Relaxed structures from a DFT study of Mo(CO)6 adsorbed on TiN(111), with a full layer of O in the places of the next N

They can include metastable forms and reference structures, such as a clean host or a free molecule. Learned potentials proposed many of the starting structures, and made any amorphous part.

A slab (C6MoN36O30Ti48), relaxed in r2SCAN+rVV10 with the first 48 atoms held:
121
Lattice="10.3475 0 0 -5.1737 8.9612 0 0 0 30" pbc="T T F"
O 1.725 0 5
O 6.898 0 5
O -0.862 1.494 5
O 4.311 1.494 5
O 1.725 2.987 5
O 6.898 2.987 5
O -0.862 4.481 5
O 4.311 4.481 5
O -3.449 5.974 5
O 1.725 5.974 5
O -0.862 7.468 5
O 4.311 7.468 5
Ti 3.449 0 5.95
Ti 8.623 0 5.95
Ti 0.862 1.494 5.95
Ti 6.036 1.494 5.95
Ti -1.725 2.987 5.95
Ti 3.449 2.987 5.95
Ti 0.862 4.481 5.95
Ti 6.036 4.481 5.95
Ti -1.725 5.974 5.95
Ti 3.449 5.974 5.95
Ti -4.311 7.468 5.95
Ti 0.862 7.468 5.95
N 0 0 7.17
N 5.174 0 7.17
N 2.587 1.494 7.17
N 7.761 1.494 7.17
N 0 2.987 7.17
N 5.174 2.987 7.17
N -2.587 4.481 7.17
N 2.587 4.481 7.17
N 0 5.974 7.17
N 5.174 5.974 7.17
N -2.587 7.468 7.17
N 2.587 7.468 7.17
Ti 1.725 0 8.389
Ti 6.898 0 8.389
Ti -0.862 1.494 8.389
Ti 4.311 1.494 8.389
Ti 1.725 2.987 8.389
Ti 6.898 2.987 8.389
Ti -0.862 4.481 8.389
Ti 4.311 4.481 8.389
Ti -3.449 5.974 8.389
Ti 1.725 5.974 8.389
Ti -0.862 7.468 8.389
Ti 4.311 7.468 8.389
N 3.45 0.001 9.609
N 8.624 0.001 9.609
N 0.863 1.495 9.609
N 6.037 1.495 9.609
N -1.724 2.989 9.609
N 3.45 2.989 9.609
N 0.863 4.482 9.608
N 6.037 4.483 9.609
N -1.724 5.976 9.61
N 3.45 5.976 9.61
N -4.311 7.469 9.611
N 0.863 7.469 9.609
Ti 0 0.004 10.821
Ti 5.174 0.003 10.818
Ti 2.589 1.495 10.82
Ti 7.763 1.495 10.818
Ti 0.002 2.991 10.818
Ti 5.176 2.991 10.818
Ti -2.587 4.483 10.82
Ti 2.587 4.484 10.818
Ti 0.002 5.976 10.818
Ti 5.176 5.975 10.821
Ti -2.584 7.471 10.821
Ti 2.589 7.472 10.82
N 1.727 0.002 12.061
N 6.902 0.002 12.057
N -0.862 1.495 12.059
N 4.311 1.494 12.057
N 1.725 2.99 12.057
N 6.899 2.992 12.057
N -0.86 4.484 12.057
N 4.315 4.484 12.059
N -3.449 5.975 12.061
N 1.726 5.975 12.057
N -0.862 7.471 12.059
N 4.313 7.471 12.06
Ti 3.456 0.013 13.313
Ti 8.629 0.012 13.313
Ti 0.869 1.506 13.302
Ti 6.042 1.505 13.29
Ti -1.716 2.997 13.294
Ti 3.457 3 13.294
Ti 0.87 4.493 13.305
Ti 6.044 4.493 13.314
Ti -1.717 5.986 13.302
Ti 3.455 5.987 13.302
Ti -4.304 7.48 13.303
Ti 0.867 7.479 13.294
O 0.001 0.003 14.227
O 5.18 0.003 14.228
O 2.587 1.5 14.225
O 7.758 1.5 14.228
O 0.001 2.99 14.228
O 5.172 2.984 14.227
O -2.582 4.481 14.225
O 2.587 4.482 14.228
O 0.002 5.975 14.229
O 5.173 5.974 14.227
O -2.585 7.468 14.227
O 2.584 7.467 14.224
O 8.311 0.025 16.791
O 3.624 0.252 16.788
O 6.163 4.204 16.789
C 7.478 0.562 17.356
C 4.504 0.709 17.354
C 6.117 3.213 17.355
Mo 6.032 1.496 18.485
C 7.52 2.255 19.679
C 4.631 2.406 19.677
C 0.771 8.79 19.678
O 8.344 2.674 20.347
O 3.856 2.911 20.345
O 0.721 7.866 20.346

A slab (C6MoN36O30Ti48), relaxed in r2SCAN+rVV10 with the first 48 atoms held:
121
Lattice="10.3475 0 0 -5.1737 8.9612 0 0 0 30" pbc="T T F"
O 1.725 0 5
O 6.898 0 5
O -0.862 1.494 5
O 4.311 1.494 5
O 1.725 2.987 5
O 6.898 2.987 5
O -0.862 4.481 5
O 4.311 4.481 5
O -3.449 5.974 5
O 1.725 5.974 5
O -0.862 7.468 5
O 4.311 7.468 5
Ti 3.449 0 5.95
Ti 8.623 0 5.95
Ti 0.862 1.494 5.95
Ti 6.036 1.494 5.95
Ti -1.725 2.987 5.95
Ti 3.449 2.987 5.95
Ti 0.862 4.481 5.95
Ti 6.036 4.481 5.95
Ti -1.725 5.974 5.95
Ti 3.449 5.974 5.95
Ti -4.311 7.468 5.95
Ti 0.862 7.468 5.95
N 0 0 7.17
N 5.174 0 7.17
N 2.587 1.494 7.17
N 7.761 1.494 7.17
N 0 2.987 7.17
N 5.174 2.987 7.17
N -2.587 4.481 7.17
N 2.587 4.481 7.17
N 0 5.974 7.17
N 5.174 5.974 7.17
N -2.587 7.468 7.17
N 2.587 7.468 7.17
Ti 1.725 0 8.389
Ti 6.898 0 8.389
Ti -0.862 1.494 8.389
Ti 4.311 1.494 8.389
Ti 1.725 2.987 8.389
Ti 6.898 2.987 8.389
Ti -0.862 4.481 8.389
Ti 4.311 4.481 8.389
Ti -3.449 5.974 8.389
Ti 1.725 5.974 8.389
Ti -0.862 7.468 8.389
Ti 4.311 7.468 8.389
N 3.449 0.002 9.609
N 8.624 0.001 9.61
N 0.863 1.495 9.609
N 6.037 1.495 9.609
N -1.724 2.988 9.608
N 3.45 2.989 9.609
N 0.863 4.482 9.609
N 6.037 4.482 9.609
N -1.724 5.976 9.608
N 3.45 5.976 9.61
N -4.311 7.469 9.61
N 0.863 7.469 9.609
Ti 0.001 0.004 10.82
Ti 5.174 0.003 10.818
Ti 2.588 1.497 10.819
Ti 7.762 1.495 10.82
Ti 0.001 2.989 10.82
Ti 5.176 2.989 10.818
Ti -2.586 4.483 10.819
Ti 2.588 4.484 10.819
Ti 0.001 5.977 10.819
Ti 5.176 5.976 10.819
Ti -2.586 7.47 10.819
Ti 2.587 7.469 10.819
N 1.725 0.002 12.059
N 6.899 0.002 12.059
N -0.861 1.494 12.059
N 4.312 1.496 12.058
N 1.726 2.988 12.057
N 6.898 2.99 12.057
N -0.861 4.483 12.055
N 4.312 4.483 12.059
N -3.45 5.977 12.059
N 1.727 5.978 12.059
N -0.861 7.471 12.057
N 4.312 7.47 12.06
Ti 3.455 0.012 13.301
Ti 8.63 0.015 13.308
Ti 0.867 1.507 13.304
Ti 6.042 1.506 13.302
Ti -1.716 2.998 13.292
Ti 3.455 2.998 13.303
Ti 0.867 4.494 13.294
Ti 6.045 4.491 13.302
Ti -1.719 5.983 13.294
Ti 3.453 5.986 13.311
Ti -4.302 7.478 13.31
Ti 0.867 7.479 13.303
O 0.002 -0.001 14.227
O 5.173 0.002 14.229
O 2.588 1.495 14.229
O 7.757 1.495 14.224
O 0.003 2.994 14.229
O 5.174 2.988 14.229
O -2.583 4.477 14.227
O 2.588 4.48 14.225
O -0.005 5.976 14.227
O 5.172 5.974 14.226
O -2.584 7.47 14.225
O 2.587 7.47 14.227
O 9.353 1.72 16.787
O 1.461 5.693 16.826
O -3.221 5.884 16.796
C -0.981 2.708 17.36
C 0.583 5.23 17.389
C -2.39 5.345 17.364
Mo -0.947 4.419 18.502
C 0.453 3.528 19.709
C 7.909 3.624 19.666
C -0.902 6.077 19.71
O 7.082 3.183 20.316
O 1.227 3.035 20.387
O -0.878 6.995 20.388

A slab (C6MoN36O30Ti48), relaxed in r2SCAN+rVV10 with the first 48 atoms held:
121
Lattice="10.3475 0 0 -5.1737 8.9612 0 0 0 30" pbc="T T F"
O 1.725 0 5
O 6.898 0 5
O -0.862 1.494 5
O 4.311 1.494 5
O 1.725 2.987 5
O 6.898 2.987 5
O -0.862 4.481 5
O 4.311 4.481 5
O -3.449 5.974 5
O 1.725 5.974 5
O -0.862 7.468 5
O 4.311 7.468 5
Ti 3.449 0 5.95
Ti 8.623 0 5.95
Ti 0.862 1.494 5.95
Ti 6.036 1.494 5.95
Ti -1.725 2.987 5.95
Ti 3.449 2.987 5.95
Ti 0.862 4.481 5.95
Ti 6.036 4.481 5.95
Ti -1.725 5.974 5.95
Ti 3.449 5.974 5.95
Ti -4.311 7.468 5.95
Ti 0.862 7.468 5.95
N 0 0 7.17
N 5.174 0 7.17
N 2.587 1.494 7.17
N 7.761 1.494 7.17
N 0 2.987 7.17
N 5.174 2.987 7.17
N -2.587 4.481 7.17
N 2.587 4.481 7.17
N 0 5.974 7.17
N 5.174 5.974 7.17
N -2.587 7.468 7.17
N 2.587 7.468 7.17
Ti 1.725 0 8.389
Ti 6.898 0 8.389
Ti -0.862 1.494 8.389
Ti 4.311 1.494 8.389
Ti 1.725 2.987 8.389
Ti 6.898 2.987 8.389
Ti -0.862 4.481 8.389
Ti 4.311 4.481 8.389
Ti -3.449 5.974 8.389
Ti 1.725 5.974 8.389
Ti -0.862 7.468 8.389
Ti 4.311 7.468 8.389
N 3.45 0.002 9.609
N 8.623 0.002 9.609
N 0.863 1.495 9.609
N 6.037 1.495 9.611
N -1.724 2.989 9.609
N 3.45 2.988 9.61
N 0.863 4.482 9.608
N 6.037 4.482 9.609
N -1.724 5.976 9.609
N 3.45 5.976 9.609
N -4.311 7.469 9.609
N 0.863 7.47 9.61
Ti 0 0.003 10.818
Ti 5.174 0.002 10.82
Ti 2.589 1.495 10.819
Ti 7.764 1.495 10.821
Ti 0.002 2.991 10.818
Ti 5.175 2.991 10.821
Ti -2.587 4.483 10.82
Ti 2.587 4.483 10.818
Ti 0.002 5.976 10.818
Ti 5.176 5.976 10.818
Ti -2.585 7.471 10.818
Ti 2.589 7.471 10.82
N 1.729 0.003 12.057
N 6.901 0.003 12.06
N -0.862 1.495 12.059
N 4.312 1.495 12.06
N 1.726 2.991 12.057
N 6.899 2.99 12.06
N -0.86 4.482 12.057
N 4.314 4.483 12.059
N -3.449 5.974 12.057
N 1.724 5.976 12.057
N -0.861 7.471 12.059
N 4.311 7.472 12.057
Ti 3.456 0.013 13.313
Ti 8.63 0.012 13.312
Ti 0.866 1.506 13.295
Ti 6.043 1.506 13.303
Ti -1.717 3 13.302
Ti 3.455 2.999 13.302
Ti 0.869 4.493 13.304
Ti 6.044 4.493 13.312
Ti -1.717 5.987 13.295
Ti 3.457 5.984 13.295
Ti -4.304 7.479 13.29
Ti 0.87 7.479 13.302
O 0.007 0.001 14.227
O 5.175 0 14.227
O 2.584 1.497 14.225
O 7.762 1.496 14.227
O 0.002 2.989 14.229
O 5.173 2.989 14.227
O -2.582 4.484 14.225
O 2.587 4.482 14.229
O 0.001 5.975 14.229
O 5.172 5.981 14.227
O -2.59 7.465 14.228
O 2.587 7.465 14.225
O 6.161 4.769 16.795
O 3.628 8.726 16.786
O -2.028 8.931 16.796
C 6.114 5.759 17.36
C 4.506 8.268 17.354
C -2.866 8.401 17.362
Mo 6.029 7.478 18.489
C 0.77 0.187 19.679
C 4.618 6.575 19.676
C -2.84 6.715 19.691
O 0.722 1.112 20.345
O 3.837 6.075 20.34
O -2.022 6.294 20.366

A slab (C6MoN36O30Ti48), relaxed in r2SCAN+rVV10 with the first 48 atoms held:
121
Lattice="10.3475 0 0 -5.1737 8.9612 0 0 0 30" pbc="T T F"
O 1.725 0 5
O 6.898 0 5
O -0.862 1.494 5
O 4.311 1.494 5
O 1.725 2.987 5
O 6.898 2.987 5
O -0.862 4.481 5
O 4.311 4.481 5
O -3.449 5.974 5
O 1.725 5.974 5
O -0.862 7.468 5
O 4.311 7.468 5
Ti 3.449 0 5.95
Ti 8.623 0 5.95
Ti 0.862 1.494 5.95
Ti 6.036 1.494 5.95
Ti -1.725 2.987 5.95
Ti 3.449 2.987 5.95
Ti 0.862 4.481 5.95
Ti 6.036 4.481 5.95
Ti -1.725 5.974 5.95
Ti 3.449 5.974 5.95
Ti -4.311 7.468 5.95
Ti 0.862 7.468 5.95
N 0 0 7.17
N 5.174 0 7.17
N 2.587 1.494 7.17
N 7.761 1.494 7.17
N 0 2.987 7.17
N 5.174 2.987 7.17
N -2.587 4.481 7.17
N 2.587 4.481 7.17
N 0 5.974 7.17
N 5.174 5.974 7.17
N -2.587 7.468 7.17
N 2.587 7.468 7.17
Ti 1.725 0 8.389
Ti 6.898 0 8.389
Ti -0.862 1.494 8.389
Ti 4.311 1.494 8.389
Ti 1.725 2.987 8.389
Ti 6.898 2.987 8.389
Ti -0.862 4.481 8.389
Ti 4.311 4.481 8.389
Ti -3.449 5.974 8.389
Ti 1.725 5.974 8.389
Ti -0.862 7.468 8.389
Ti 4.311 7.468 8.389
N 3.45 0.002 9.609
N 8.624 0.002 9.609
N 0.863 1.495 9.61
N 6.037 1.495 9.609
N -1.724 2.989 9.609
N 3.45 2.989 9.609
N 0.863 4.482 9.609
N 6.037 4.482 9.61
N -1.724 5.976 9.609
N 3.45 5.976 9.61
N -4.31 7.469 9.609
N 0.863 7.469 9.609
Ti 0.001 0.003 10.82
Ti 5.175 0.003 10.818
Ti 2.589 1.496 10.82
Ti 7.762 1.495 10.819
Ti 0.002 2.99 10.818
Ti 5.175 2.989 10.819
Ti -2.585 4.484 10.819
Ti 2.589 4.483 10.819
Ti 0.001 5.977 10.82
Ti 5.175 5.977 10.817
Ti -2.585 7.47 10.82
Ti 2.588 7.471 10.82
N 1.724 0.003 12.057
N 6.901 0.003 12.058
N -0.861 1.495 12.059
N 4.312 1.497 12.058
N 1.727 2.989 12.059
N 6.901 2.991 12.056
N -0.861 4.484 12.059
N 4.313 4.482 12.059
N -3.447 5.977 12.059
N 1.727 5.975 12.057
N -0.861 7.469 12.059
N 4.312 7.471 12.06
Ti 3.458 0.011 13.294
Ti 8.629 0.012 13.311
Ti 0.87 1.506 13.302
Ti 6.042 1.503 13.293
Ti -1.717 2.999 13.301
Ti 3.457 2.998 13.311
Ti 0.87 4.492 13.302
Ti 6.043 4.493 13.301
Ti -1.717 5.987 13.311
Ti 3.456 5.987 13.302
Ti -4.305 7.48 13.302
Ti 0.868 7.482 13.294
O 0.001 0.002 14.229
O 5.175 0.002 14.237
O 2.586 1.492 14.226
O 7.759 1.5 14.224
O 0.001 2.989 14.227
O 5.18 2.989 14.223
O -2.586 4.483 14.228
O 2.588 4.482 14.229
O 0.005 5.975 14.225
O 5.175 5.975 14.227
O -2.588 7.472 14.225
O 2.585 7.466 14.226
O 7.967 0.051 16.81
O 3.878 2.396 16.821
O -1.265 6.721 16.835
C 6.984 0.071 17.39
C 4.394 1.559 17.399
C -0.766 7.567 17.415
Mo 5.278 0.092 18.541
C 6.129 1.556 19.702
C 0.953 7.618 19.738
C 3.625 0.103 19.756
O 6.601 2.369 20.349
O 2.709 0.109 20.438
O 1.423 6.822 20.407

A slab (C6MoN36O30Ti48), relaxed in r2SCAN+rVV10 with the first 48 atoms held:
121
Lattice="10.3475 0 0 -5.1737 8.9612 0 0 0 30" pbc="T T F"
O 1.725 0 5
O 6.898 0 5
O -0.862 1.494 5
O 4.311 1.494 5
O 1.725 2.987 5
O 6.898 2.987 5
O -0.862 4.481 5
O 4.311 4.481 5
O -3.449 5.974 5
O 1.725 5.974 5
O -0.862 7.468 5
O 4.311 7.468 5
Ti 3.449 0 5.95
Ti 8.623 0 5.95
Ti 0.862 1.494 5.95
Ti 6.036 1.494 5.95
Ti -1.725 2.987 5.95
Ti 3.449 2.987 5.95
Ti 0.862 4.481 5.95
Ti 6.036 4.481 5.95
Ti -1.725 5.974 5.95
Ti 3.449 5.974 5.95
Ti -4.311 7.468 5.95
Ti 0.862 7.468 5.95
N 0 0 7.17
N 5.174 0 7.17
N 2.587 1.494 7.17
N 7.761 1.494 7.17
N 0 2.987 7.17
N 5.174 2.987 7.17
N -2.587 4.481 7.17
N 2.587 4.481 7.17
N 0 5.974 7.17
N 5.174 5.974 7.17
N -2.587 7.468 7.17
N 2.587 7.468 7.17
Ti 1.725 0 8.389
Ti 6.898 0 8.389
Ti -0.862 1.494 8.389
Ti 4.311 1.494 8.389
Ti 1.725 2.987 8.389
Ti 6.898 2.987 8.389
Ti -0.862 4.481 8.389
Ti 4.311 4.481 8.389
Ti -3.449 5.974 8.389
Ti 1.725 5.974 8.389
Ti -0.862 7.468 8.389
Ti 4.311 7.468 8.389
N 8.63 0 9.613
N 0.862 1.487 9.616
N 6.037 1.495 9.617
N -1.718 2.978 9.595
N 3.456 2.999 9.595
N 0.863 4.483 9.617
N 6.035 4.488 9.614
N -1.728 5.98 9.615
N 3.456 5.978 9.614
N -4.31 7.468 9.607
N 0.85 7.468 9.595
N -1.73 8.957 9.616
Ti 2.61 1.529 10.786
Ti 7.784 1.496 10.829
Ti -0.01 2.97 10.82
Ti 5.164 3.01 10.825
Ti -2.567 4.447 10.789
Ti 2.611 4.484 10.824
Ti -0.01 5.995 10.832
Ti 2.548 7.469 10.786
Ti -0.01 8.943 10.823
Ti 5.201 6.02 10.88
Ti -2.634 7.471 10.878
Ti -5.147 8.921 10.873
N 1.746 0.035 12.031
N -3.427 5.942 12.031
N 4.272 7.471 12.026
N -0.866 1.504 12.051
N 4.309 1.506 12.053
N 1.737 2.994 12.052
N 6.909 2.984 12.055
N -0.861 4.472 12.058
N 4.309 4.475 12.056
N 1.717 5.981 12.055
N -0.854 7.47 12.057
N 1.715 8.957 12.054
Ti 3.424 0.011 13.212
Ti 0.887 1.477 13.202
Ti 6.06 4.51 13.207
Ti -1.754 5.979 13.215
Ti 3.462 6.011 13.205
Ti 3.464 8.938 13.202
Ti 6.049 1.504 13.316
Ti 0.861 4.497 13.327
Ti -1.719 3.008 13.364
Ti 3.452 2.991 13.38
Ti 0.873 7.484 13.362
O 5.187 0.006 14.225
O 2.589 1.502 14.24
O 7.755 1.5 14.229
O -0.001 2.995 14.222
O 5.166 2.973 14.229
O 2.579 4.468 14.229
O 7.76 4.476 14.242
O 0.015 5.974 14.224
O 2.589 7.47 14.247
O -0.029 0.052 14.367
O 5.151 5.936 14.368
O -2.536 7.47 14.393
Ti -4.313 7.475 14.69
O 8.738 2.7 16.826
O 0.993 7.632 16.799
O 5.696 7.59 16.758
C 1.879 8.102 17.329
C 8.674 1.701 17.36
C 4.828 8.077 17.384
Mo 3.418 8.907 18.485
C -0.315 0.713 19.721
C 7.117 0.851 19.665
C 3.334 7.225 19.652
O 6.323 1.341 20.314
O 3.3 6.288 20.302
O 0.49 1.125 20.417

A slab (C6MoN36O30Ti48), relaxed in rev-vdW-DF2 with the first 48 atoms held:
121
Lattice="10.362 0 0 -5.181 8.9737 0 0 0 30.042" pbc="T T F"
O 1.727 0 5.007
O 6.908 0 5.007
O -0.863 1.496 5.007
O 4.317 1.496 5.007
O 1.727 2.991 5.007
O 6.908 2.991 5.007
O -0.863 4.487 5.007
O 4.317 4.487 5.007
O -3.454 5.982 5.007
O 1.727 5.982 5.007
O -0.863 7.479 5.007
O 4.317 7.479 5.007
Ti 3.454 0 5.958
Ti 8.635 0 5.958
Ti 0.863 1.496 5.958
Ti 6.045 1.496 5.958
Ti -1.727 2.991 5.958
Ti 3.454 2.991 5.958
Ti 0.863 4.487 5.958
Ti 6.045 4.487 5.958
Ti -1.727 5.982 5.958
Ti 3.454 5.982 5.958
Ti -4.317 7.479 5.958
Ti 0.863 7.479 5.958
N 0 0 7.18
N 5.181 0 7.18
N 2.591 1.496 7.18
N 7.772 1.496 7.18
N 0 2.991 7.18
N 5.181 2.991 7.18
N -2.591 4.487 7.18
N 2.591 4.487 7.18
N 0 5.982 7.18
N 5.181 5.982 7.18
N -2.591 7.479 7.18
N 2.591 7.479 7.18
Ti 1.727 0 8.401
Ti 6.908 0 8.401
Ti -0.863 1.496 8.401
Ti 4.317 1.496 8.401
Ti 1.727 2.991 8.401
Ti 6.908 2.991 8.401
Ti -0.863 4.487 8.401
Ti 4.317 4.487 8.401
Ti -3.454 5.982 8.401
Ti 1.727 5.982 8.401
Ti -0.863 7.479 8.401
Ti 4.317 7.479 8.401
N 3.455 0.002 9.622
N 8.635 0.002 9.622
N 0.864 1.498 9.622
N 6.045 1.497 9.623
N -1.726 2.993 9.622
N 3.455 2.993 9.622
N 0.864 4.489 9.622
N 6.045 4.488 9.622
N -1.726 5.984 9.622
N 3.455 5.984 9.622
N -4.317 7.48 9.621
N 0.864 7.48 9.622
Ti 0.001 0.003 10.833
Ti 5.182 0.003 10.835
Ti 2.592 1.498 10.835
Ti 7.774 1.498 10.835
Ti 0.001 2.995 10.834
Ti 5.183 2.995 10.835
Ti -2.589 4.49 10.835
Ti 2.592 4.49 10.834
Ti 0.002 5.985 10.834
Ti 5.183 5.985 10.833
Ti -2.589 7.481 10.833
Ti 2.592 7.481 10.835
N 1.73 0.003 12.071
N 6.91 0.003 12.074
N -0.863 1.498 12.073
N 4.319 1.498 12.074
N 1.729 2.995 12.072
N 6.909 2.994 12.074
N -0.862 4.489 12.072
N 4.319 4.489 12.073
N -3.453 5.983 12.071
N 1.727 5.985 12.072
N -0.862 7.482 12.073
N 4.317 7.482 12.071
Ti 3.459 0.011 13.324
Ti 8.642 0.011 13.324
Ti 0.867 1.506 13.314
Ti 6.051 1.507 13.322
Ti -1.721 3.003 13.32
Ti 3.459 3.002 13.321
Ti 0.869 4.498 13.318
Ti 6.051 4.499 13.323
Ti -1.72 5.995 13.314
Ti 3.461 5.992 13.314
Ti -4.312 7.488 13.307
Ti 0.871 7.488 13.321
O 0.006 0.001 14.254
O 5.182 0 14.253
O 2.588 1.499 14.252
O 7.773 1.498 14.253
O 0.001 2.993 14.256
O 5.18 2.993 14.253
O -2.587 4.49 14.252
O 2.591 4.489 14.256
O 0 5.984 14.256
O 5.18 5.989 14.254
O -2.593 7.476 14.254
O 2.591 7.477 14.252
O 6.145 4.799 16.923
O 3.651 8.757 16.916
O -2.035 8.929 16.919
C 6.105 5.785 17.513
C 4.523 8.298 17.508
C -2.871 8.407 17.511
Mo -4.325 7.498 18.655
C 0.792 0.2 19.847
C 4.617 6.608 19.846
C -2.846 6.717 19.851
O 0.757 1.133 20.517
O 3.825 6.111 20.514
O -2.021 6.281 20.524

A slab (C6MoN36O30Ti48), relaxed in vdW-DF2 with the first 48 atoms held:
121
Lattice="10.6041 0 0 -5.3021 9.1834 0 0 0 30.744" pbc="T T F"
O 1.768 0 5.124
O 7.069 0 5.124
O -0.883 1.531 5.124
O 4.418 1.531 5.124
O 1.768 3.061 5.124
O 7.069 3.061 5.124
O -0.883 4.592 5.124
O 4.418 4.592 5.124
O -3.535 6.122 5.124
O 1.768 6.122 5.124
O -0.883 7.653 5.124
O 4.418 7.653 5.124
Ti 3.534 0 6.098
Ti 8.837 0 6.098
Ti 0.883 1.531 6.098
Ti 6.186 1.531 6.098
Ti -1.768 3.061 6.098
Ti 3.534 3.061 6.098
Ti 0.883 4.592 6.098
Ti 6.186 4.592 6.098
Ti -1.768 6.122 6.098
Ti 3.534 6.122 6.098
Ti -4.418 7.653 6.098
Ti 0.883 7.653 6.098
N 0 0 7.348
N 5.302 0 7.348
N 2.651 1.531 7.348
N 7.953 1.531 7.348
N 0 3.061 7.348
N 5.302 3.061 7.348
N -2.651 4.592 7.348
N 2.651 4.592 7.348
N 0 6.122 7.348
N 5.302 6.122 7.348
N -2.651 7.653 7.348
N 2.651 7.653 7.348
Ti 1.768 0 8.597
Ti 7.069 0 8.597
Ti -0.883 1.531 8.597
Ti 4.418 1.531 8.597
Ti 1.768 3.061 8.597
Ti 7.069 3.061 8.597
Ti -0.883 4.592 8.597
Ti 4.418 4.592 8.597
Ti -3.535 6.122 8.597
Ti 1.768 6.122 8.597
Ti -0.883 7.653 8.597
Ti 4.418 7.653 8.597
N 3.536 0.002 9.831
N 8.837 0.002 9.831
N 0.884 4.593 9.831
N 6.187 4.592 9.831
N 0.884 1.532 9.852
N 6.186 1.532 9.854
N -1.766 3.062 9.853
N 3.536 3.062 9.853
N -1.767 6.124 9.852
N 3.535 6.124 9.852
N -4.417 7.654 9.852
N 0.885 7.654 9.853
Ti 5.272 0.003 11.09
Ti 10.574 0.004 11.087
Ti 2.669 1.506 11.089
Ti 7.971 1.506 11.09
Ti 0.018 3.092 11.091
Ti 5.32 3.093 11.094
Ti 2.621 4.595 11.088
Ti 7.923 4.595 11.089
Ti 0.018 6.098 11.088
Ti 5.319 6.097 11.087
Ti -2.632 7.684 11.09
Ti 2.669 7.684 11.093
N 1.783 0.003 12.348
N 1.762 3.075 12.349
N -0.869 4.593 12.35
N 4.412 7.668 12.348
N 7.085 0.002 12.353
N 4.412 1.52 12.355
N 9.714 1.52 12.354
N 7.063 3.075 12.353
N 4.433 4.594 12.351
N 1.761 6.112 12.352
N 7.063 6.111 12.351
N -0.889 7.667 12.351
Ti 0.885 1.541 13.563
Ti 6.189 1.54 13.569
Ti -1.761 3.07 13.567
Ti 3.54 3.068 13.568
Ti -1.762 6.133 13.563
Ti 3.539 6.129 13.563
Ti -4.412 7.66 13.554
Ti 0.891 7.66 13.568
Ti 3.541 0.01 13.802
Ti 8.841 0.01 13.802
Ti 0.889 4.602 13.789
Ti 6.192 4.601 13.802
O 5.29 -0.001 14.57
O 10.598 -0.001 14.568
O 2.654 1.521 14.568
O 7.962 1.521 14.57
O 0.011 3.077 14.569
O 5.31 3.078 14.569
O 2.638 4.594 14.571
O 7.943 4.596 14.568
O 0.007 6.111 14.571
O 5.308 6.118 14.569
O -2.646 7.665 14.567
O 2.662 7.665 14.567
O -2.08 9.113 17.241
O 6.309 4.936 17.253
O 3.799 8.928 17.258
C -2.909 8.591 17.845
C 6.278 5.917 17.855
C 4.671 8.474 17.858
Mo -4.383 7.664 19.031
C 0.859 0.198 20.246
C -2.858 6.866 20.243
C 4.776 6.752 20.26
O 0.825 1.134 20.913
O 3.988 6.255 20.935
O -2.024 6.433 20.907
